Relaxed structures from a DFT study of these cases:
- an O vacancy with added NH near the interface of amorphous SiO2 on amorphous InGaZnO4
- an O vacancy near the interface of amorphous SiO2 on amorphous InGaZnO4

They can include metastable forms and reference structures, such as a clean host or a free molecule. Learned potentials proposed many of the starting structures, and made any amorphous part.

A periodic cell (Ga20HIn20NO149Si35Zn20, charge +4), relaxed in r2SCAN:
246
Lattice="11 0 0 0 11 0 0 0 26.3236" pbc="T T T"
O 6.894 4.563 0.018
Si 9.381 10.17 0.101
O 7.718 10.136 0.224
O 4.688 10.316 0.262
O 6.726 1.927 0.412
Zn 0.554 5.789 0.417
Zn 8.755 2.188 0.502
O 1.679 7.451 0.548
O 9.945 0.64 0.552
O 4.643 3.764 0.649
O 2.034 2.447 0.675
O 1.941 10.352 0.725
Ga 6.265 0.199 0.777
O 9.659 6.018 0.934
In 5.518 5.844 1.042
O 6.785 7.52 1.125
O 10.112 9.115 1.104
In 0.852 0.919 1.552
In 8.794 7.61 1.797
Ga 1.022 8.76 1.837
Zn 2.943 3.751 1.91
O 9.074 3.263 2.068
O 1.084 4.776 2.089
O 6.139 10.859 2.558
O 4.274 5.594 2.673
Zn 4.579 9.626 2.665
Ga 10.686 3.72 2.765
O 2.753 8.706 2.802
O 10.983 7.604 3.048
O 0.649 10.365 3.109
O 0.505 2.126 3.223
O 5.978 2.847 3.248
Zn 7.836 2.589 3.319
O 3.592 0.22 3.467
O 8.2 8.571 3.544
Zn 3.673 7.188 3.636
Zn 0.831 5.995 3.672
O 3.339 3.317 3.769
Ga 5.232 4.443 3.82
O 6.84 5.541 3.815
Zn 7.568 10.343 3.81
Ga 2.253 10.145 4.065
O 8.573 0.992 4.155
In 5.233 1.194 4.198
O 5.14 8.372 4.261
O 10.338 4.649 4.384
Zn 6.814 7.401 4.507
In 10.656 0.724 4.606
O 2.35 6.337 4.839
In 9.924 8.247 4.769
Ga 2.649 2.275 5.067
In 8.296 4.97 5.237
O 1.72 0.731 5.428
O 6.401 10.88 5.381
O 4.816 4.755 5.637
O 2.399 9.179 5.614
O 7.256 3.188 5.708
O 8.477 6.984 5.742
O 10.05 10.044 5.74
Ga 3.075 5.115 6.02
Zn 5.165 9.366 5.985
O 4.262 1.955 6.057
Zn 10.85 3.786 6.117
O 0.13 7.13 6.112
O 10.207 1.982 6.225
In 7.991 1.232 6.313
O 1.915 3.644 6.345
Ga 1.868 7.627 6.412
Ga 5.613 3.464 6.799
O 6.07 8.002 7.127
O 9.412 4.796 7.158
In 2.035 10.564 7.239
O 3.107 6.456 7.336
Ga 9.909 6.637 7.433
O 4.176 10.139 7.539
O 6.182 1.771 7.645
Zn 9.894 9.921 7.672
Ga 4.572 0.927 7.847
O 6.485 4.84 7.867
Zn 5.187 6.479 7.929
O 7.926 10.625 7.936
O 1.604 8.65 8.137
Ga 7.417 8.772 8.078
Zn 10.558 1.744 8.207
Ga 2.412 3.147 8.193
O 9.171 8.151 8.242
O 8.673 2.157 8.297
O 4.065 3.93 8.254
O 0.327 10.992 8.395
O 2.803 1.354 8.478
Ga 8.079 3.952 8.473
O 0.369 6.09 8.649
O 0.715 3.226 8.922
Ga 7.185 1.139 9.196
In 2.125 7.004 9.304
Ga 10.798 4.672 9.65
O 5.083 0.501 9.709
Zn 5.433 4.253 9.706
O 4.181 7.233 9.726
O 6.927 3.036 9.816
O 8.978 4.971 9.76
O 6.774 8.828 9.818
In 4.724 9.409 9.787
Zn 0.889 9.594 9.925
O 6.29 5.872 10.66
O 2.784 10.004 10.714
In 3.146 1.016 10.757
O 10.307 10.238 10.823
O 7.734 0.546 10.886
O 3.41 3.099 11.003
O 1.345 7.923 11.048
In 8.373 9.452 11.021
Ga 8.03 5.718 11.216
O 9.741 2.473 11.315
O 0.43 4.947 11.354
N 4.679 3.473 11.511
Ga 4.964 6.818 11.455
Ga 10.51 0.873 11.658
In 7.679 2.537 11.665
O 8.938 7.259 11.684
O 1.255 1.615 11.818
Zn 1.719 3.631 11.92
O 5.404 2.31 11.967
O 4.81 8.612 11.996
H 4.501 4.084 12.333
In 0.177 6.877 12.407
O 8.065 4.388 12.502
Zn 10.063 3.937 12.619
In 2.682 8.967 12.741
O 4.231 5.806 12.759
O 3.462 0.902 12.986
O 7.638 9.445 13.005
O 9.89 0.145 13.343
O 5.951 0.199 13.438
Si 4.92 1.429 13.391
O 2.066 7.035 13.519
Ga 5.792 9.196 13.516
O 2.285 4.274 13.595
Zn 8.522 7.782 13.597
O 10.395 8.455 13.615
Zn 7.918 0.222 13.745
O 10.241 5.556 13.733
O 1.296 10.307 13.76
Si 3.001 5.701 13.852
In 1.671 1.54 13.999
O 10.766 2.669 14.048
Si 10.741 9.94 14.101
O 6.51 7.571 14.241
O 8.091 2.08 14.404
O 4.114 9.291 14.469
O 4.982 2.477 14.559
Si 9.554 2.543 15.088
Si 9.754 5.502 15.258
In 6.6 3.28 15.431
O 3.522 5.785 15.4
O 8.585 6.65 15.39
O 6.354 5.213 15.509
Si 6.917 6.681 15.541
O 9.083 4.033 15.618
O 10.263 10.054 15.654
O 2.068 2.038 15.884
Si 4.067 9.754 16.047
O 0.005 5.748 16.197
O 5.41 10.67 16.216
O 9.88 1.564 16.313
O 2.75 10.591 16.413
O 7.907 10.908 16.537
Si 9.53 0.024 16.716
Si 3.625 5.213 16.91
O 6.579 7.456 16.905
O 4.483 3.811 16.955
Si 2.431 1.051 17.085
O 4.197 8.553 17.09
Si 6.488 0.262 17.244
O 6.265 1.941 17.236
O 2.145 4.957 17.523
Si 0.628 5.513 17.661
Si 5.252 7.579 17.835
O 3.758 1.485 17.947
O 4.474 6.169 17.916
Si 4.876 2.621 17.964
O 1.253 0.97 18.163
O 9.974 10.715 18.217
O 0.613 6.98 18.331
O 10.674 4.49 18.476
O 6.353 10.754 18.756
Si 10.956 0.71 19.068
O 5.804 8.201 19.229
O 10.079 2.049 19.299
O 5.336 3.142 19.403
O 2.626 8.049 19.667
Si 10.385 3.558 19.77
Si 1.153 7.378 19.788
Si 5.832 9.697 19.896
O 4.294 9.982 20.303
O 3.145 4.127 20.402
O 0.408 0.064 20.453
O 0.178 8.441 20.514
O 0.703 3.482 20.691
Si 4.71 3.918 20.686
O 9.135 4.128 20.652
O 1.262 6.03 20.663
O 5.347 5.396 20.877
Si 3.349 8.816 20.904
Si 1.779 4.582 21.122
Si 0.659 9.753 21.348
O 6.677 9.835 21.255
O 4.135 7.69 21.773
O 2.209 9.551 21.774
O 4.933 3.042 22.02
Si 5.085 6.428 22.101
Si 8.828 3.998 22.236
O 7.505 3.127 22.521
O 6.536 7.002 22.477
O 1.974 4.666 22.717
O 10.851 9.923 22.709
Si 6.748 10.432 22.785
O 6.063 0.892 22.881
O 10.155 3.391 22.934
O 8.948 8.117 22.868
Si 6.092 2.49 23.002
O 8.626 5.454 22.988
O 8.335 10.684 23.039
Si 7.941 6.919 23.222
O 4.426 5.559 23.334
Si 9.452 9.581 23.375
Si 2.989 5.028 23.904
O 6.125 9.46 23.907
O 5.762 2.934 24.535
Si 10.592 3.405 24.489
O 0.757 2.302 24.732
O 3.024 3.657 24.8
O 2.433 6.292 24.774
O 7.689 6.942 24.84
O 9.734 9.627 24.964
O 3.001 0.881 25.148
O 10.931 4.886 25.094
O 2.94 9.047 25.093
O 9.155 3.135 25.252
Si 2.256 2.34 25.373
In 8.739 5.238 25.608
In 6.271 8.431 25.624
Si 2.873 7.535 25.723
Si 3.144 10.443 25.925
Si 5.92 3.253 26.11
O 4.432 7.258 26.182

A periodic cell (Ga20HIn20NO149Si35Zn20), relaxed in r2SCAN:
246
Lattice="11 0 0 0 11 0 0 0 26.3236" pbc="T T T"
O 4.758 10.314 0.048
Si 9.321 10.092 0.106
O 7.629 9.99 0.175
O 9.775 0.565 0.426
O 6.734 1.913 0.421
O 1.555 7.498 0.518
Zn 8.854 2.162 0.624
O 4.643 3.769 0.572
Zn 0.461 5.802 0.578
Ga 6.285 0.176 0.72
O 2.157 2.525 0.72
O 2.108 10.45 0.804
In 5.418 5.819 0.925
O 9.559 6.046 0.993
O 6.67 7.48 1.153
O 10.006 9.055 1.177
In 8.655 7.582 1.932
Ga 0.921 8.748 1.904
Zn 3.01 3.91 1.96
In 1.894 1.028 2.188
O 9.065 3.265 2.182
O 1.077 4.765 2.19
O 6.055 10.813 2.481
O 4.319 5.444 2.672
Zn 4.609 9.414 2.692
O 2.697 8.49 2.837
Ga 10.702 3.653 2.873
O 6.019 2.902 3.144
O 10.948 7.507 3.093
O 0.73 10.285 3.13
O 0.474 2.062 3.344
O 3.509 10.959 3.321
O 3.155 2.564 3.407
Zn 7.873 2.548 3.485
Zn 3.668 7.027 3.738
O 8.181 8.598 3.686
Ga 5.587 4.568 3.779
O 7.052 5.688 3.9
Zn 0.812 5.943 3.896
Zn 7.416 10.339 3.852
In 5.037 1.259 3.964
O 8.573 0.872 4.217
O 5.139 8.259 4.234
Ga 2.238 9.882 4.159
O 10.371 4.577 4.504
In 10.648 0.649 4.66
In 9.98 8.22 4.812
O 2.422 6.173 4.921
Zn 6.848 7.458 4.861
Ga 2.548 2.252 5.131
O 6.168 10.956 5.25
O 1.762 0.595 5.378
O 4.798 4.66 5.439
In 8.418 5.002 5.399
O 7.31 3.211 5.547
O 2.636 9.043 5.716
O 10.637 9.876 5.776
O 4.263 1.958 5.861
O 8.611 7.015 5.872
Zn 5.052 9.374 5.92
O 0.206 7.046 6.14
O 1.871 3.6 6.232
In 7.928 1.298 6.336
O 10.113 1.908 6.307
Zn 10.88 3.704 6.344
Ga 3.168 5.012 6.262
Ga 1.909 7.561 6.536
Ga 5.65 3.575 6.724
O 6.248 8.008 6.877
In 1.988 10.522 7.244
O 9.467 4.828 7.306
O 3.014 6.405 7.431
O 8.201 10.539 7.388
Ga 10.023 6.672 7.544
O 4.262 10.224 7.498
Ga 4.503 1.05 7.575
O 6.146 1.89 7.574
O 6.641 4.966 7.619
Zn 10.051 9.883 7.641
Ga 7.545 8.882 7.839
O 4.016 3.935 7.862
O 2.748 1.309 8.148
O 1.634 8.646 8.244
Zn 10.36 1.704 8.334
Zn 5.747 6.64 8.282
O 9.229 8.181 8.3
Ga 2.404 3.079 8.417
O 0.328 0.041 8.472
O 8.485 2.271 8.451
Ga 7.97 4.079 8.613
O 0.562 3.308 8.689
O 0.346 6.24 8.858
O 4.453 7.711 9.347
Ga 6.804 1.538 9.386
In 2.355 6.927 9.427
O 6.859 9.189 9.535
O 5.033 0.784 9.636
In 4.783 9.695 9.592
Ga 10.81 4.698 9.672
O 6.589 3.367 9.921
Zn 4.784 4.234 9.898
O 8.976 4.88 9.957
Zn 0.952 9.62 9.961
O 3.082 3.061 10.21
O 6.45 6.282 10.368
N 3.525 5.653 10.7
O 2.888 10.158 10.655
O 7.686 0.717 10.796
O 10.328 10.271 10.842
In 3.188 1.171 10.907
In 8.351 9.646 10.876
Ga 4.873 6.886 11.102
O 0.555 4.965 11.346
Ga 7.972 5.822 11.255
O 1.486 8.058 11.25
O 9.81 2.495 11.42
Zn 2.438 4.309 11.562
O 9.016 7.276 11.7
Ga 10.583 0.857 11.782
In 7.769 2.649 11.775
O 1.301 1.488 11.934
O 4.788 8.526 12.038
In 0.083 6.921 12.284
O 5.763 2.385 12.368
H 2.67 6.549 12.385
Zn 10.652 3.801 12.634
O 7.666 4.597 12.596
In 2.78 9.229 12.661
O 7.614 9.425 12.814
O 3.647 0.922 12.998
O 4.681 5.405 13.3
O 2.366 6.601 13.321
O 9.918 0.031 13.383
Si 5.128 1.419 13.529
O 2.454 3.945 13.497
Ga 5.793 9.123 13.539
Zn 8.562 7.888 13.588
O 5.97 0.033 13.707
Zn 7.924 0.182 13.717
O 10.323 5.493 13.658
O 10.485 8.387 13.722
O 1.38 10.268 13.825
In 1.889 1.818 13.97
O 8.202 2.094 14.02
In 6.109 4.043 14.008
Si 3.244 5.297 14.005
O 10.867 2.607 14.137
Si 10.839 9.903 14.157
O 6.667 7.697 14.422
O 4.061 9.18 14.496
O 5.08 2.39 14.794
Si 9.474 2.522 14.968
Si 9.813 5.438 15.188
O 8.702 6.634 15.403
O 9.125 4.014 15.509
O 6.455 5.21 15.613
O 3.282 5.541 15.592
Si 7.041 6.668 15.644
O 10.351 10.034 15.71
O 2.126 1.904 15.948
Si 4.042 9.611 16.082
O 9.693 1.54 16.231
O 0.078 5.643 16.157
O 5.358 10.519 16.302
O 2.727 10.412 16.547
O 7.878 10.735 16.464
Si 9.477 -0.001 16.665
Si 2.461 0.916 17.145
O 4.355 3.664 17.102
Si 3.55 5.041 17.112
O 6.673 7.347 17.064
O 4.223 8.343 17.052
Si 6.493 0.134 17.246
O 6.288 1.732 17.407
Si 0.559 5.481 17.678
O 2.067 4.898 17.772
Si 5.27 7.429 17.877
O 3.77 1.331 18.03
Si 4.935 2.451 17.969
O 4.465 6.039 18.01
O 1.242 0.887 18.209
O 9.891 10.743 18.196
O 0.531 6.981 18.296
O 10.535 4.537 18.508
O 6.472 10.489 18.732
Si 10.901 0.686 19.054
O 10.066 2.051 19.297
O 5.721 8.038 19.321
O 5.326 3.022 19.444
O 2.579 8.092 19.593
Si 1.131 7.373 19.729
Si 10.317 3.56 19.778
Si 5.86 9.564 19.898
O 4.334 9.935 20.318
O 0.266 0.023 20.472
O 3.113 4.003 20.451
O 0.146 8.393 20.506
O 1.324 6.026 20.589
O 0.64 3.513 20.694
Si 4.692 3.815 20.684
O 9.086 4.089 20.712
O 5.28 5.319 20.871
Si 3.321 8.801 20.855
Si 1.763 4.57 21.104
Si 0.603 9.714 21.34
O 6.713 9.736 21.253
O 4.043 7.627 21.726
O 2.176 9.56 21.709
O 4.936 2.983 22.047
Si 5.019 6.381 22.064
Si 8.804 3.948 22.298
O 6.479 6.948 22.416
O 7.52 3.017 22.557
O 1.914 4.713 22.701
O 10.829 9.807 22.733
Si 6.746 10.34 22.775
O 6.063 0.806 22.867
O 8.9 8.024 22.851
Si 6.089 2.404 23.012
O 10.145 3.408 23.016
O 8.529 5.395 23.038
O 8.327 10.589 23.086
Si 7.846 6.873 23.23
O 4.377 5.551 23.33
Si 9.43 9.464 23.415
O 6.087 9.343 23.839
Si 2.924 5.06 23.898
O 5.757 2.854 24.535
Si 10.569 3.437 24.585
O 2.374 6.351 24.728
O 0.741 2.351 24.815
O 2.975 3.7 24.79
O 7.571 6.922 24.837
O 9.689 9.419 25
O 2.995 0.931 25.119
O 2.838 9.092 25.072
O 10.909 4.931 25.17
O 9.139 3.172 25.345
Si 2.248 2.374 25.427
In 8.71 5.272 25.643
Si 2.759 7.584 25.711
In 6.198 8.462 25.652
Si 3.157 10.484 25.89
Si 5.945 3.218 26.099
O 4.313 7.296 26.195
O 6.874 4.559 26.301

A periodic cell (Ga20HIn20NO149Si35Zn20), relaxed in r2SCAN:
246
Lattice="11 0 0 0 11 0 0 0 26.3236" pbc="T T T"
Si 9.314 10.101 0.092
O 4.749 10.32 0.068
O 7.622 9.996 0.169
O 9.766 0.576 0.396
O 6.722 1.917 0.412
O 1.552 7.509 0.517
Zn 8.842 2.166 0.607
O 4.64 3.783 0.575
Zn 0.467 5.811 0.557
Ga 6.28 0.182 0.733
O 2.166 2.541 0.723
O 2.099 10.461 0.823
In 5.41 5.825 0.932
O 9.566 6.06 0.976
O 6.661 7.487 1.144
O 10.002 9.076 1.175
In 8.652 7.588 1.91
Ga 0.918 8.761 1.9
Zn 3.007 3.912 1.982
O 9.04 3.292 2.147
In 1.919 1.05 2.198
O 1.077 4.778 2.174
O 6.063 10.816 2.497
O 4.303 5.447 2.679
Zn 4.63 9.417 2.701
Ga 10.685 3.667 2.828
O 2.709 8.499 2.827
O 5.985 2.887 3.141
O 10.943 7.534 3.089
O 0.727 10.277 3.164
O 0.44 2.061 3.275
O 3.531 10.967 3.342
O 3.148 2.549 3.431
Zn 7.853 2.579 3.46
Zn 3.67 7.033 3.738
O 8.146 8.572 3.662
Ga 5.565 4.553 3.785
Zn 7.458 10.344 3.829
O 7.019 5.685 3.901
Zn 0.803 5.96 3.869
In 5.058 1.249 4.034
Ga 2.262 9.885 4.146
O 8.555 0.911 4.178
O 5.128 8.271 4.262
O 10.331 4.62 4.433
In 10.639 0.661 4.614
In 9.948 8.245 4.796
O 2.404 6.204 4.927
Zn 6.843 7.458 4.861
Ga 2.55 2.227 5.164
O 6.242 10.935 5.285
O 1.721 0.581 5.416
O 4.779 4.62 5.438
In 8.381 4.976 5.392
O 7.299 3.184 5.527
O 2.614 9.078 5.713
O 10.144 10 5.778
O 4.23 1.868 5.942
O 8.613 6.983 5.864
Zn 5.084 9.388 5.953
O 1.812 3.633 6.1
O 0.204 7.135 6.114
O 10.145 1.941 6.235
Zn 10.872 3.744 6.21
In 7.961 1.266 6.314
Ga 3.132 4.982 6.253
Ga 1.937 7.559 6.478
Ga 5.611 3.53 6.753
O 6.244 8.004 6.902
O 9.496 4.804 7.268
In 2.081 10.551 7.291
O 3.129 6.466 7.384
Ga 9.984 6.689 7.475
O 6.183 1.895 7.581
O 4.263 10.163 7.554
Ga 4.601 0.969 7.746
O 6.61 4.91 7.652
Zn 9.945 9.987 7.712
O 3.94 3.987 7.783
O 7.94 10.692 7.828
Ga 7.478 8.845 7.982
Zn 5.441 6.512 8.055
Zn 10.532 1.797 8.238
O 9.221 8.227 8.245
O 1.637 8.665 8.206
O 0.359 0.063 8.404
O 2.847 1.307 8.389
O 8.63 2.228 8.351
Ga 2.564 3.118 8.615
Ga 7.98 3.989 8.598
O 0.722 3.321 8.835
O 0.334 6.232 8.754
Ga 7.122 1.21 9.254
In 2.285 7.006 9.355
O 4.505 7.517 9.435
O 5.22 0.604 9.643
Ga 10.786 4.74 9.639
O 6.888 8.885 9.731
In 4.839 9.522 9.774
O 6.871 3.064 9.918
O 8.934 4.947 9.886
Zn 0.961 9.628 9.957
O 3.395 3.09 10.371
Zn 5.231 3.778 10.593
O 6.137 5.632 10.718
O 2.921 10.064 10.703
O 10.341 10.281 10.778
O 7.79 0.542 10.861
In 3.182 1.078 10.889
N 3.076 5.853 10.909
In 8.431 9.479 10.987
O 1.319 8.079 11.18
Ga 7.913 5.704 11.287
Ga 4.744 6.676 11.288
O 9.8 2.476 11.376
O 0.429 4.949 11.357
Zn 2.274 4.178 11.555
H 2.554 6.332 11.645
Ga 10.601 0.854 11.734
O 8.877 7.222 11.716
In 7.788 2.467 11.815
O 1.308 1.574 11.857
O 4.785 8.439 12.033
O 5.689 2.525 12.257
In 0.127 6.883 12.381
Zn 10.434 3.838 12.62
O 7.759 4.463 12.657
In 2.693 8.9 12.735
O 7.603 9.406 12.919
O 3.598 1.119 12.999
O 4.582 5.598 13.195
O 9.941 0.033 13.332
O 5.926 0.119 13.536
Si 5.103 1.523 13.466
O 2.398 4.111 13.505
O 2.196 6.816 13.455
Ga 5.765 9.145 13.52
Zn 8.512 7.815 13.636
O 10.224 5.504 13.689
O 10.399 8.385 13.691
Zn 7.916 0.135 13.764
O 1.379 10.173 13.757
In 1.867 1.983 13.934
O 8.201 2.021 14.041
In 6.051 4.206 13.958
Si 3.112 5.54 13.957
O 10.828 2.651 14.112
Si 10.835 9.888 14.11
O 6.612 7.694 14.458
O 4.085 9.197 14.49
O 5.174 2.493 14.727
Si 9.458 2.511 14.976
Si 9.756 5.422 15.228
O 9.073 3.991 15.532
O 8.657 6.625 15.466
O 6.388 5.248 15.634
O 3.362 5.609 15.554
Si 6.998 6.697 15.691
O 10.348 10.034 15.669
O 2.134 1.964 15.913
Si 4.061 9.661 16.063
O 9.729 1.537 16.233
O 0.043 5.629 16.162
O 5.384 10.578 16.235
O 2.744 10.469 16.503
O 7.892 10.752 16.462
Si 9.499 10.993 16.648
Si 2.468 0.969 17.104
O 4.386 3.709 17.079
Si 3.569 5.081 17.066
O 6.662 7.373 17.115
O 4.241 8.429 17.081
Si 6.499 0.164 17.229
O 6.304 1.761 17.398
O 2.079 4.9 17.708
Si 0.57 5.477 17.668
Si 4.95 2.491 17.948
Si 5.247 7.473 17.906
O 3.778 1.377 17.992
O 4.434 6.088 18.008
O 1.25 0.927 18.169
O 9.924 10.731 18.175
O 0.55 6.979 18.287
O 10.561 4.53 18.513
O 6.433 10.5 18.707
Si 10.924 0.691 19.028
O 10.074 2.043 19.293
O 5.333 3.048 19.43
O 5.695 8.063 19.357
O 2.581 8.104 19.602
Si 1.137 7.374 19.724
Si 10.327 3.552 19.777
Si 5.838 9.599 19.903
O 4.314 9.965 20.337
O 0.308 0.019 20.437
O 3.11 3.999 20.44
O 0.145 8.388 20.502
O 1.329 6.022 20.578
O 0.643 3.506 20.703
Si 4.691 3.829 20.673
O 9.09 4.083 20.703
O 5.263 5.338 20.865
Si 3.315 8.815 20.868
Si 1.765 4.569 21.101
O 6.704 9.785 21.248
Si 0.599 9.716 21.328
O 4.04 7.644 21.74
O 2.163 9.553 21.729
O 4.942 2.999 22.037
Si 5.015 6.396 22.064
Si 8.807 3.953 22.29
O 6.479 6.957 22.406
O 7.522 3.022 22.553
O 1.922 4.722 22.696
O 10.801 9.837 22.706
O 8.894 8.036 22.839
Si 6.728 10.36 22.782
O 6.048 0.825 22.89
Si 6.087 2.424 23.012
O 10.149 3.414 23.009
O 8.531 5.403 23.023
O 8.307 10.6 23.104
Si 7.847 6.878 23.219
O 4.38 5.564 23.333
Si 9.417 9.475 23.407
O 6.062 9.351 23.832
Si 2.926 5.071 23.897
O 5.755 2.889 24.532
Si 10.569 3.444 24.578
O 2.37 6.362 24.726
O 0.742 2.362 24.82
O 2.975 3.71 24.789
O 7.57 6.927 24.827
O 9.687 9.417 24.991
O 2.992 0.939 25.132
O 2.831 9.107 25.083
O 10.908 4.94 25.159
O 9.135 3.182 25.332
Si 2.25 2.387 25.432
In 8.705 5.276 25.637
In 6.191 8.467 25.643
Si 2.756 7.594 25.711
Si 3.151 10.494 25.906
Si 5.941 3.231 26.101
O 4.309 7.302 26.193
O 6.876 4.568 26.314

A periodic cell (Ga20HIn20NO149Si35Zn20, charge +1, net moment 1 μB), relaxed in r2SCAN:
246
Lattice="11 0 0 0 11 0 0 0 26.3236" pbc="T T T"
Si 9.313 10.115 0.088
O 4.728 10.322 0.106
O 7.619 10.008 0.175
O 9.771 0.585 0.412
O 6.725 1.929 0.436
Zn 0.468 5.827 0.532
O 1.558 7.518 0.517
Zn 8.843 2.175 0.602
O 4.638 3.79 0.583
Ga 6.275 0.192 0.728
O 2.149 2.549 0.723
O 2.069 10.454 0.825
In 5.414 5.837 0.909
O 9.569 6.071 0.976
O 6.664 7.499 1.146
O 10.008 9.087 1.166
In 8.654 7.604 1.905
Ga 0.917 8.8 1.872
Zn 3.022 3.925 1.956
O 9.067 3.305 2.141
In 1.902 1.066 2.188
O 1.093 4.804 2.164
O 6.055 10.853 2.5
O 4.318 5.481 2.671
Zn 4.614 9.457 2.667
Ga 10.702 3.699 2.825
O 2.703 8.53 2.827
O 6.003 2.934 3.15
O 10.951 7.576 3.092
O 0.716 10.313 3.172
O 3.515 0 3.339
O 0.479 2.112 3.32
O 3.171 2.581 3.418
Zn 7.866 2.616 3.444
Zn 3.684 7.065 3.704
O 8.156 8.613 3.657
Ga 5.589 4.606 3.773
Zn 0.822 5.998 3.822
Zn 7.454 10.383 3.817
O 7.045 5.735 3.899
In 5.047 1.294 4.005
Ga 2.255 9.907 4.139
O 8.557 0.95 4.179
O 5.125 8.318 4.248
O 10.343 4.67 4.427
In 10.637 0.696 4.617
Zn 6.847 7.509 4.831
In 9.957 8.288 4.794
O 2.407 6.254 4.918
Ga 2.53 2.265 5.132
O 6.238 10.995 5.277
O 1.714 0.622 5.43
O 4.804 4.691 5.432
In 8.405 5.034 5.393
O 7.314 3.25 5.536
O 2.602 9.128 5.727
O 10.146 10.039 5.793
O 4.214 1.915 5.925
O 8.617 7.041 5.885
Zn 5.087 9.449 5.917
O 1.817 3.674 6.091
O 0.207 7.194 6.144
O 10.142 1.988 6.235
Zn 10.876 3.79 6.194
Ga 3.141 5.013 6.224
In 7.957 1.315 6.296
Ga 1.954 7.579 6.432
Ga 5.643 3.595 6.734
O 6.231 8.063 6.889
O 9.524 4.862 7.289
In 2.057 10.602 7.292
O 3.126 6.5 7.377
Ga 9.98 6.75 7.488
O 4.257 10.231 7.528
O 6.185 1.956 7.564
Ga 4.59 1.05 7.68
O 6.619 4.965 7.663
Zn 9.932 10.047 7.72
O 3.952 4.042 7.758
O 7.919 10.738 7.821
Zn 5.423 6.552 7.971
Ga 7.481 8.883 7.968
Zn 10.53 1.855 8.226
O 9.218 8.283 8.271
O 1.661 8.721 8.254
O 0.348 0.116 8.43
O 2.854 1.374 8.41
O 8.624 2.276 8.353
Ga 2.573 3.197 8.594
Ga 7.961 4.025 8.618
O 0.732 3.38 8.818
O 0.312 6.321 8.824
Ga 7.121 1.243 9.225
In 2.285 7.028 9.34
O 4.503 7.569 9.387
O 5.217 0.669 9.612
Ga 10.77 4.772 9.617
In 4.841 9.598 9.643
O 6.864 8.902 9.716
O 6.862 3.092 9.944
O 8.929 4.967 9.903
Zn 0.982 9.623 9.942
O 3.396 3.207 10.375
O 2.937 10.128 10.622
Zn 5.262 3.813 10.733
O 7.822 0.527 10.808
In 3.211 1.162 10.784
O 6.141 5.68 10.773
O 10.368 10.18 10.81
N 3.117 5.891 10.913
In 8.406 9.468 10.993
Ga 4.779 6.82 11.161
O 0.426 4.973 11.342
Ga 7.92 5.679 11.331
O 1.498 8.071 11.322
O 9.826 2.455 11.354
Zn 2.263 4.26 11.589
Ga 10.592 0.815 11.682
O 8.899 7.205 11.737
O 1.32 1.48 11.8
In 7.812 2.417 11.797
O 4.787 8.481 12.033
O 5.699 2.398 12.247
In 0.068 6.912 12.301
H 2.601 6.587 12.496
Zn 10.474 3.815 12.616
O 7.791 4.399 12.657
In 2.791 9.304 12.659
O 3.612 0.897 12.918
O 7.638 9.356 12.951
O 4.642 5.233 13.238
O 9.9 0.025 13.305
Si 5.086 1.4 13.435
O 2.335 6.542 13.439
O 2.384 3.881 13.499
Ga 5.786 9.081 13.546
O 5.947 0.026 13.558
O 10.283 5.506 13.675
Zn 8.556 7.801 13.681
O 10.476 8.395 13.686
Zn 7.907 0.099 13.848
O 1.353 10.325 13.799
In 1.825 1.763 13.905
Si 3.221 5.201 14.013
O 8.157 2.02 14.059
O 10.815 2.587 14.083
In 6.181 4.002 14.061
Si 10.814 9.919 14.109
O 6.572 7.609 14.444
O 4.049 9.181 14.471
O 5.105 2.352 14.71
Si 9.454 2.494 14.962
Si 9.79 5.414 15.207
O 8.663 6.61 15.415
O 9.09 3.987 15.49
O 3.327 5.458 15.588
O 6.436 5.164 15.667
Si 6.996 6.633 15.683
O 10.314 10.036 15.658
O 2.152 1.863 15.876
Si 4.035 9.594 16.068
O 9.705 1.532 16.23
O 0.053 5.612 16.167
O 5.361 10.506 16.242
O 7.866 10.741 16.412
O 2.716 10.382 16.531
Si 9.47 10.99 16.651
O 4.234 8.327 17.033
Si 2.446 0.897 17.104
O 4.362 3.626 17.118
Si 3.548 4.997 17.123
O 6.663 7.314 17.102
Si 6.477 0.111 17.223
O 6.27 1.703 17.408
Si 0.551 5.454 17.687
O 2.054 4.859 17.756
Si 5.247 7.408 17.897
O 3.747 1.295 18.012
Si 4.918 2.411 17.994
O 4.439 6.02 18.015
O 1.203 0.891 18.137
O 9.873 10.721 18.177
O 0.532 6.96 18.288
O 10.522 4.514 18.511
O 6.456 10.435 18.691
Si 10.893 0.672 19.027
O 10.053 2.029 19.291
O 5.689 8.018 19.339
O 5.303 2.972 19.47
O 2.568 8.081 19.586
Si 1.122 7.358 19.725
Si 10.302 3.538 19.782
Si 5.839 9.552 19.893
O 4.313 9.932 20.303
O 0.292 0.002 20.428
O 3.095 3.985 20.445
O 0.134 8.376 20.5
O 1.312 6.008 20.579
O 0.625 3.495 20.698
Si 4.671 3.797 20.695
O 9.066 4.067 20.706
Si 3.308 8.793 20.849
O 5.262 5.303 20.867
Si 1.748 4.554 21.105
O 6.692 9.75 21.242
Si 0.594 9.703 21.324
O 4.035 7.622 21.718
O 2.163 9.542 21.71
O 4.907 2.987 22.07
Si 5.01 6.375 22.055
Si 8.787 3.945 22.295
O 6.472 6.945 22.4
O 7.498 3.023 22.564
O 1.907 4.71 22.7
O 10.804 9.825 22.706
O 8.887 8.031 22.841
Si 6.723 10.348 22.769
O 6.04 0.812 22.872
Si 6.07 2.408 23.023
O 10.134 3.404 23.006
O 8.524 5.398 23.028
O 8.303 10.594 23.081
Si 7.838 6.873 23.216
O 4.37 5.557 23.329
Si 9.413 9.473 23.399
O 6.058 9.352 23.834
Si 2.917 5.067 23.895
O 5.743 2.855 24.549
Si 10.56 3.444 24.572
O 2.365 6.359 24.727
O 0.732 2.361 24.817
O 2.969 3.711 24.796
O 7.561 6.926 24.825
O 9.675 9.433 24.986
O 2.981 0.938 25.146
O 2.827 9.111 25.082
O 10.902 4.941 25.152
O 9.127 3.189 25.331
Si 2.238 2.389 25.429
In 8.706 5.283 25.634
In 6.199 8.47 25.638
Si 2.756 7.595 25.704
Si 3.135 10.492 25.913
Si 5.938 3.231 26.106
O 4.311 7.311 26.183
O 6.871 4.571 26.305
